Relaxed surfaces of CaZn8Ni3 (C2)

Miller indices refer to the conventional cell with roughly a = 14.4 Å, b = 6.6 Å, c = 10.2 Å, beta = 135.0°. A slab's termination, or an adsorbate's site, needn't be the most stable one. Unless it was free, the lattice is the bulk crystal's, which may come from another functional.

A (20-1) slab with C added as an adsorbate (1 C, 8 Ca, 24 Ni and 64 Zn atoms), relaxed in r2SCAN with the first 50 atoms held:
97
Lattice="6.6556 0 0 0 14.2342 0 0 0 29.5749" pbc="T T F"
Ca 1.647 3.442 6.45
Zn 4.98 3.473 6.569
Zn 3.861 1.147 6.769
Zn 6.144 5.782 6.753
Zn 0.319 8.101 7.082
Zn 3.056 13.03 7.084
Zn 2.099 6.363 7.32
Zn 5.624 13.611 7.421
Zn 1.351 0.614 7.532
Zn 4.475 7.659 7.537
Ni 5.899 1.705 8.033
Ni 4.114 5.254 8.027
Ni 2.363 8.562 8.305
Ni 0.989 12.558 8.27
Zn 2.878 10.984 8.491
Zn 0.428 10.05 8.563
Zn 3.674 2.771 8.719
Zn 6.256 4.094 8.713
Zn 5.415 11.759 9.155
Ni 1.232 2.28 9.35
Zn 2.119 4.67 9.328
Ni 4.519 9.354 9.298
Zn 3.389 6.941 9.957
Ca 6.583 7.011 9.967
Ca 3.289 14.082 9.992
Zn 0.114 14.169 9.954
Zn 5.467 2.212 10.437
Ni 4.511 4.598 10.394
Ni 1.22 11.679 10.448
Zn 2.068 9.337 10.555
Zn 3.699 11.142 11.039
Zn 0.355 4.044 11.14
Zn 6.2 9.968 11.083
Zn 2.916 2.795 11.164
Ni 5.772 12.342 11.603
Ni 2.485 5.139 11.74
Ni 4.175 8.724 11.674
Ni 0.83 1.651 11.754
Zn 4.607 6.233 12.221
Zn 1.251 13.371 12.225
Zn 5.389 0.476 12.285
Zn 2.092 7.535 12.294
Zn 6.228 8.184 12.922
Zn 3.744 12.807 12.932
Zn 2.856 1.051 13.009
Zn 0.447 5.704 12.997
Ca 4.98 3.367 13.535
Ca 1.653 10.484 13.54
Zn 4.96 10.482 13.504
Zn 1.633 3.368 13.571
Zn 0.403 1.04 14.139
Zn 2.894 5.675 14.146
Zn 3.78 8.156 14.08
Zn 6.183 12.794 14.078
Zn 5.416 6.307 14.775
Zn 2.056 13.4 14.772
Zn 4.579 0.497 14.856
Zn 1.285 7.62 14.86
Ni 5.822 8.689 15.345
Ni 2.44 1.553 15.425
Ni 0.841 5.116 15.398
Ni 4.152 12.229 15.353
Zn 3.705 9.833 15.937
Zn 6.189 11.047 15.939
Zn 0.345 2.7 16.023
Zn 2.883 3.912 15.988
Zn 5.391 4.517 16.527
Zn 2.095 11.64 16.573
Ni 4.524 2.17 16.659
Ni 1.187 9.27 16.689
Zn 0.065 6.911 17.123
Ca 3.271 6.862 17.097
Zn 3.382 13.973 17.09
Ca 6.543 14.004 17.134
Zn 5.482 9.191 17.745
Zn 2.094 2.12 17.83
Ni 1.176 4.507 17.771
Ni 4.527 11.601 17.862
Zn 2.962 9.724 18.34
Zn 0.35 11.106 18.359
Zn 6.206 2.821 18.575
Zn 3.745 3.785 18.552
Ni 4.237 1.275 18.844
Ni 5.687 5.247 18.778
Ni 2.327 12.517 18.869
Ni 0.812 8.672 19.107
Zn 1.129 6.222 19.522
C 3.654 11.434 19.54
Zn 5.432 7.461 19.67
Zn 2.133 0.511 19.754
Zn 4.526 13.274 19.832
Zn 3.638 5.759 19.981
Zn 6.238 0.86 20.1
Zn 2.818 8.072 20.319
Zn 0.42 12.78 20.32
Zn 1.887 10.568 20.456
Ca 5.303 10.235 20.791

A (20-1) slab (8 Ca, 24 Ni and 64 Zn atoms), relaxed in r2SCAN with the first 50 atoms held:
96
Lattice="6.6556 0 0 0 14.2342 0 0 0 29.5749" pbc="T T F"
Ca 1.647 3.442 6.45
Zn 4.98 3.473 6.569
Zn 3.861 1.147 6.769
Zn 6.144 5.782 6.753
Zn 0.319 8.101 7.082
Zn 3.056 13.03 7.084
Zn 2.099 6.363 7.32
Zn 5.624 13.611 7.421
Zn 1.351 0.614 7.532
Zn 4.475 7.659 7.537
Ni 5.899 1.705 8.033
Ni 4.114 5.254 8.027
Ni 2.363 8.562 8.305
Ni 0.989 12.558 8.27
Zn 2.878 10.984 8.491
Zn 0.428 10.05 8.563
Zn 3.674 2.771 8.719
Zn 6.256 4.094 8.713
Zn 5.415 11.759 9.155
Ni 1.232 2.28 9.35
Zn 2.119 4.67 9.328
Ni 4.519 9.354 9.298
Zn 3.389 6.941 9.957
Ca 6.583 7.011 9.967
Ca 3.289 14.082 9.992
Zn 0.114 14.169 9.954
Zn 5.467 2.212 10.437
Ni 4.511 4.598 10.394
Ni 1.22 11.679 10.448
Zn 2.068 9.337 10.555
Zn 3.699 11.142 11.039
Zn 0.355 4.044 11.14
Zn 6.2 9.968 11.083
Zn 2.916 2.795 11.164
Ni 5.772 12.342 11.603
Ni 2.485 5.139 11.74
Ni 4.175 8.724 11.674
Ni 0.83 1.651 11.754
Zn 4.607 6.233 12.221
Zn 1.251 13.371 12.225
Zn 5.389 0.476 12.285
Zn 2.092 7.535 12.294
Zn 6.228 8.184 12.922
Zn 3.744 12.807 12.932
Zn 2.856 1.051 13.009
Zn 0.447 5.704 12.997
Ca 4.98 3.367 13.535
Ca 1.653 10.484 13.54
Zn 4.96 10.482 13.504
Zn 1.633 3.368 13.571
Zn 0.418 1.043 14.143
Zn 3.774 8.146 14.075
Zn 6.185 12.798 14.063
Zn 2.901 5.668 14.152
Zn 4.578 0.474 14.847
Zn 5.418 6.314 14.779
Zn 1.274 7.619 14.849
Zn 2.061 13.373 14.788
Ni 5.809 8.713 15.339
Ni 4.157 12.194 15.318
Ni 0.848 5.127 15.399
Ni 2.447 1.505 15.474
Zn 3.676 9.803 15.934
Zn 6.248 11.059 15.909
Zn 0.377 2.711 16.036
Zn 2.871 3.883 15.993
Zn 5.399 4.517 16.521
Ni 4.552 2.169 16.62
Zn 2.138 11.643 16.64
Ni 1.179 9.255 16.682
Ca 3.254 6.849 17.098
Zn 0.058 6.908 17.118
Zn 3.443 13.921 17.121
Ca 6.617 14.006 17.077
Zn 5.438 9.184 17.746
Ni 4.562 11.581 17.717
Ni 1.197 4.502 17.785
Zn 2.089 2.088 17.92
Zn 2.926 9.765 18.361
Zn 0.345 11.081 18.358
Zn 3.759 3.795 18.506
Zn 6.207 2.871 18.578
Ni 4.324 1.297 18.806
Ni 5.686 5.29 18.774
Ni 0.777 8.612 19.048
Ni 2.579 12.145 19.047
Zn 1.132 6.213 19.538
Zn 4.689 13.24 19.54
Zn 2.311 0.241 19.66
Zn 5.419 7.489 19.753
Zn 6.395 0.828 19.984
Zn 3.623 5.757 19.96
Zn 2.807 8.079 20.318
Zn 0.544 12.711 20.305
Zn 1.651 10.383 20.511
Ca 4.978 10.416 20.629

A (20-1) slab with O added as an adsorbate (8 Ca, 24 Ni, 1 O and 64 Zn atoms), relaxed in r2SCAN with the first 50 atoms held:
97
Lattice="6.6556 0 0 0 14.2342 0 0 0 29.5749" pbc="T T F"
Ca 1.647 3.442 6.45
Zn 4.98 3.473 6.569
Zn 3.861 1.147 6.769
Zn 6.144 5.782 6.753
Zn 0.319 8.101 7.082
Zn 3.056 13.03 7.084
Zn 2.099 6.363 7.32
Zn 5.624 13.611 7.421
Zn 1.351 0.614 7.532
Zn 4.475 7.659 7.537
Ni 5.899 1.705 8.033
Ni 4.114 5.254 8.027
Ni 2.363 8.562 8.305
Ni 0.989 12.558 8.27
Zn 2.878 10.984 8.491
Zn 0.428 10.05 8.563
Zn 3.674 2.771 8.719
Zn 6.256 4.094 8.713
Zn 5.415 11.759 9.155
Ni 1.232 2.28 9.35
Zn 2.119 4.67 9.328
Ni 4.519 9.354 9.298
Zn 3.389 6.941 9.957
Ca 6.583 7.011 9.967
Ca 3.289 14.082 9.992
Zn 0.114 14.169 9.954
Zn 5.467 2.212 10.437
Ni 4.511 4.598 10.394
Ni 1.22 11.679 10.448
Zn 2.068 9.337 10.555
Zn 3.699 11.142 11.039
Zn 0.355 4.044 11.14
Zn 6.2 9.968 11.083
Zn 2.916 2.795 11.164
Ni 5.772 12.342 11.603
Ni 2.485 5.139 11.74
Ni 4.175 8.724 11.674
Ni 0.83 1.651 11.754
Zn 4.607 6.233 12.221
Zn 1.251 13.371 12.225
Zn 5.389 0.476 12.285
Zn 2.092 7.535 12.294
Zn 6.228 8.184 12.922
Zn 3.744 12.807 12.932
Zn 2.856 1.051 13.009
Zn 0.447 5.704 12.997
Ca 4.98 3.367 13.535
Ca 1.653 10.484 13.54
Zn 4.96 10.482 13.504
Zn 1.633 3.368 13.571
Zn 0.416 1.043 14.141
Zn 3.773 8.147 14.074
Zn 6.179 12.795 14.059
Zn 2.908 5.669 14.151
Zn 4.571 0.462 14.841
Zn 5.42 6.313 14.788
Zn 1.282 7.623 14.847
Zn 2.055 13.371 14.787
Ni 5.804 8.711 15.337
Ni 4.146 12.181 15.326
Ni 0.853 5.127 15.384
Ni 2.444 1.504 15.478
Zn 6.234 11.053 15.901
Zn 0.376 2.714 16.031
Zn 2.879 3.885 15.982
Zn 3.675 9.777 15.957
Zn 5.421 4.534 16.549
Ni 4.562 2.159 16.594
Zn 2.116 11.628 16.631
Ni 1.173 9.249 16.674
Ca 3.262 6.838 17.127
Zn 0.091 6.916 17.12
Zn 3.435 13.911 17.112
Ca 6.614 14.012 17.07
Ni 4.532 11.525 17.725
Ni 1.196 4.529 17.763
Zn 5.459 9.123 17.792
Zn 2.07 2.121 17.932
Zn 0.287 11.073 18.33
Zn 3.781 3.813 18.441
Zn 2.906 9.752 18.379
Zn 6.194 2.945 18.596
Ni 4.314 1.32 18.773
Ni 5.689 5.394 18.805
Ni 0.842 8.546 19.041
Ni 2.546 12.134 19.036
Zn 4.658 13.252 19.5
Zn 2.303 0.246 19.626
Zn 1.177 6.16 19.573
Zn 6.376 0.862 19.945
Zn 3.63 5.701 19.966
Zn 5.576 7.453 20.095
Zn 0.508 12.753 20.25
Zn 1.494 10.416 20.45
Zn 2.669 8.078 20.512
Ca 4.898 10.427 20.79
O 4.384 8.43 21.241

A (20-1) slab with O added as an adsorbate (8 Ca, 24 Ni, 1 O and 64 Zn atoms), relaxed in r2SCAN with the first 50 atoms held:
97
Lattice="6.6556 0 0 0 14.2342 0 0 0 29.5749" pbc="T T F"
Ca 1.647 3.442 6.45
Zn 4.98 3.473 6.569
Zn 3.861 1.147 6.769
Zn 6.144 5.782 6.753
Zn 0.319 8.101 7.082
Zn 3.056 13.03 7.084
Zn 2.099 6.363 7.32
Zn 5.624 13.611 7.421
Zn 1.351 0.614 7.532
Zn 4.475 7.659 7.537
Ni 5.899 1.705 8.033
Ni 4.114 5.254 8.027
Ni 2.363 8.562 8.305
Ni 0.989 12.558 8.27
Zn 2.878 10.984 8.491
Zn 0.428 10.05 8.563
Zn 3.674 2.771 8.719
Zn 6.256 4.094 8.713
Zn 5.415 11.759 9.155
Ni 1.232 2.28 9.35
Zn 2.119 4.67 9.328
Ni 4.519 9.354 9.298
Zn 3.389 6.941 9.957
Ca 6.583 7.011 9.967
Ca 3.289 14.082 9.992
Zn 0.114 14.169 9.954
Zn 5.467 2.212 10.437
Ni 4.511 4.598 10.394
Ni 1.22 11.679 10.448
Zn 2.068 9.337 10.555
Zn 3.699 11.142 11.039
Zn 0.355 4.044 11.14
Zn 6.2 9.968 11.083
Zn 2.916 2.795 11.164
Ni 5.772 12.342 11.603
Ni 2.485 5.139 11.74
Ni 4.175 8.724 11.674
Ni 0.83 1.651 11.754
Zn 4.607 6.233 12.221
Zn 1.251 13.371 12.225
Zn 5.389 0.476 12.285
Zn 2.092 7.535 12.294
Zn 6.228 8.184 12.922
Zn 3.744 12.807 12.932
Zn 2.856 1.051 13.009
Zn 0.447 5.704 12.997
Ca 4.98 3.367 13.535
Ca 1.653 10.484 13.54
Zn 4.96 10.482 13.504
Zn 1.633 3.368 13.571
Zn 0.413 1.038 14.142
Zn 3.773 8.152 14.084
Zn 6.184 12.799 14.065
Zn 2.902 5.668 14.151
Zn 5.414 6.313 14.776
Zn 1.274 7.615 14.846
Zn 2.062 13.382 14.782
Zn 4.581 0.476 14.854
Ni 4.16 12.193 15.33
Ni 0.844 5.118 15.384
Ni 5.807 8.705 15.357
Ni 2.442 1.52 15.462
Zn 6.24 11.048 15.904
Zn 0.359 2.695 16.031
Zn 2.871 3.882 15.987
Zn 3.682 9.796 15.963
Zn 5.391 4.512 16.513
Ni 4.54 2.166 16.625
Zn 2.135 11.636 16.604
Ni 1.195 9.258 16.663
Ca 3.253 6.844 17.115
Zn 0.043 6.899 17.104
Zn 3.415 13.936 17.099
Ca 6.618 13.978 17.122
Ni 1.171 4.486 17.749
Ni 4.58 11.572 17.74
Zn 5.439 9.195 17.79
Zn 2.05 2.089 17.935
Zn 0.366 11.071 18.348
Zn 2.919 9.792 18.418
Zn 3.738 3.804 18.501
Zn 6.188 2.849 18.573
Ni 4.262 1.316 18.811
Ni 5.699 5.267 18.765
Ni 0.838 8.536 18.967
Ni 2.514 12.153 18.986
Zn 1.163 6.151 19.528
Zn 4.596 13.264 19.469
Zn 2.25 0.238 19.658
Zn 5.461 7.48 19.734
Zn 6.315 0.83 19.996
Zn 3.684 5.733 20.007
Zn 2.835 8.033 20.284
Zn 0.535 12.755 20.384
Zn 1.624 10.267 20.609
Ca 5.02 10.41 20.797
O 0.21 11.221 21.475
